Relaxed point defects in Hf3N (R-3c)

Each is one defect in a periodic cell, named by the atoms that it adds and removes. Nearby atoms may have rearranged, and its site needn't be the most stable one. Unless it was free, the lattice is the bulk crystal's, which may come from another functional.

Lu in place of one Hf atom (Hf35LuN12), relaxed in r2SCAN:
48
Lattice="2.7805 8.0267 -5.1782 8.3416 1.6053 5.1782 8.3416 -1.6053 -5.1782" pbc="T T T"
Hf 9.321 6.366 -9.052
N 8.346 4.821 -7.766
Hf 10.268 1.609 -6.467
Hf 10.148 4.734 -6.467
Hf 7.477 6.423 -6.47
Lu 12.993 6.425 -6.472
N 11.137 3.217 -5.176
N 8.347 8.026 -5.175
Hf 9.2 0.02 -3.916
Hf 12.076 1.649 -3.876
Hf 6.523 1.666 -3.882
Hf 3.748 3.154 -3.884
Hf 9.302 3.158 -3.882
Hf 14.857 3.164 -3.888
Hf 6.446 4.801 -3.901
Hf 3.75 6.465 -3.891
Hf 9.322 6.484 -3.889
Hf 14.874 6.493 -3.872
Hf 6.534 7.96 -3.893
Hf 12.093 7.988 -3.872
Hf 11.979 4.801 -3.846
N 2.78 1.61 -2.582
N 8.355 1.607 -2.586
N 13.908 1.602 -2.589
N 5.588 6.391 -2.615
N 11.125 6.434 -2.583
Hf 1.824 0.062 -1.284
Hf 7.368 0.087 -1.297
Hf 12.951 0.081 -1.278
Hf 4.605 1.558 -1.289
Hf 10.176 1.578 -1.28
Hf 15.725 1.552 -1.294
Hf 7.493 3.213 -1.288
Hf 13.048 3.212 -1.301
Hf 4.613 4.851 -1.304
Hf 10.165 4.878 -1.29
Hf 15.727 4.865 -1.3
Hf 7.389 6.347 -1.307
Hf 12.949 6.366 -1.301
Hf 10.257 8.03 -1.293
N 11.148 0.036 0.03
N 8.343 4.825 0.003
N 13.905 4.815 -0.005
N 11.125 9.627 -0.002
Hf 6.427 1.61 1.294
Hf 12.007 1.627 1.317
Hf 9.307 3.279 1.299
Hf 9.209 6.423 1.296

Lu in place of one N atom (Hf36LuN11), relaxed in r2SCAN:
48
Lattice="2.7805 8.0267 -5.1782 8.3416 1.6053 5.1782 8.3416 -1.6053 -5.1782" pbc="T T T"
Lu 11.132 6.412 -9.402
Hf 10.162 4.823 -6.553
Hf 13.01 6.389 -6.574
Hf 10.312 1.681 -6.54
Hf 7.417 6.407 -6.429
N 5.623 3.147 -5.195
N 11.154 3.321 -5.231
N 8.357 8.015 -5.202
N 13.804 7.991 -5.239
Hf 6.665 1.618 -3.943
Hf 12.144 1.786 -3.924
Hf 3.849 3.02 -3.898
Hf 14.89 3.172 -3.903
Hf 9.354 3.282 -3.9
Hf 6.511 4.722 -3.895
Hf 11.985 4.863 -3.873
Hf 14.729 6.444 -3.911
Hf 9.311 6.505 -3.907
Hf 6.484 7.89 -3.926
Hf 12.024 7.98 -3.93
Hf 9.687 0.4 -3.815
Hf 3.847 5.857 -3.78
Hf 17.062 8.158 -3.828
N 13.915 1.584 -2.613
N 8.393 1.675 -2.589
N 5.62 6.351 -2.596
N 16.596 6.425 -2.594
N 11.135 6.467 -2.583
Hf 7.407 0.058 -1.365
Hf 12.866 0.057 -1.378
Hf 15.729 1.624 -1.37
Hf 1.897 0.043 -1.321
Hf 4.604 1.501 -1.314
Hf 10.184 1.634 -1.263
Hf 7.512 3.22 -1.296
Hf 13.084 3.18 -1.291
Hf 10.183 4.917 -1.27
Hf 15.736 4.863 -1.333
Hf 12.945 6.339 -1.286
Hf 7.396 6.351 -1.316
Hf 10.138 7.995 -1.349
Hf 4.673 4.827 -1.248
N 8.365 4.834 0.009
Hf 6.422 1.613 1.232
Hf 11.852 1.564 1.261
Hf 9.293 3.292 1.278
Hf 9.161 6.515 1.257
N 11.103 3.213 2.59
